Relaxed crystal structures

CaHg2ZnTe4 (I-4), relaxed in r2SCAN+rVV10:
{"group": "I-4", "cell": {"a": 6.494, "c": 13.288}, "sites": [["Ca", "2a", 0, 0, 0], ["Hg", "2b", 0, 0, 0.5], ["Hg", "2c", 0, 0.5, 0.25], ["Zn", "2d", 0, 0.5, 0.75], ["Te", "8g", 0.2493, 0.276, 0.8637]]}

MgHg2ZnTe4 (I-4), relaxed in r2SCAN+rVV10:
{"group": "I-4", "cell": {"a": 6.38, "c": 12.801}, "sites": [["Mg", "2a", 0, 0, 0], ["Hg", "2b", 0, 0, 0.5], ["Hg", "2c", 0, 0.5, 0.25], ["Zn", "2d", 0, 0.5, 0.75], ["Te", "8g", 0.2334, 0.2598, 0.8709]]}

MgHgCd2Te4 (I-4), relaxed in r2SCAN+rVV10:
{"group": "I-4", "cell": {"a": 6.502, "c": 12.984}, "sites": [["Mg", "2a", 0, 0, 0], ["Cd", "2b", 0, 0, 0.5], ["Cd", "2c", 0, 0.5, 0.25], ["Hg", "2d", 0, 0.5, 0.75], ["Te", "8g", 0.248, 0.2466, 0.8766]]}

CaCd2ZnTe4 (I-4), relaxed in r2SCAN+rVV10:
{"group": "I-4", "cell": {"a": 6.511, "c": 13.2}, "sites": [["Ca", "2a", 0, 0, 0], ["Cd", "2b", 0, 0, 0.5], ["Cd", "2c", 0, 0.5, 0.25], ["Zn", "2d", 0, 0.5, 0.75], ["Te", "8g", 0.2504, 0.2754, 0.8641]]}

MgHg2ZnTe4 (I-42m), relaxed in r2SCAN+rVV10:
{"group": "I-42m", "cell": {"a": 6.416, "c": 12.672}, "sites": [["Mg", "2a", 0, 0, 0], ["Zn", "2b", 0, 0, 0.5], ["Hg", "4d", 0, 0.5, 0.25], ["Te", "8i", 0.2599, 0.2599, 0.1177]]}
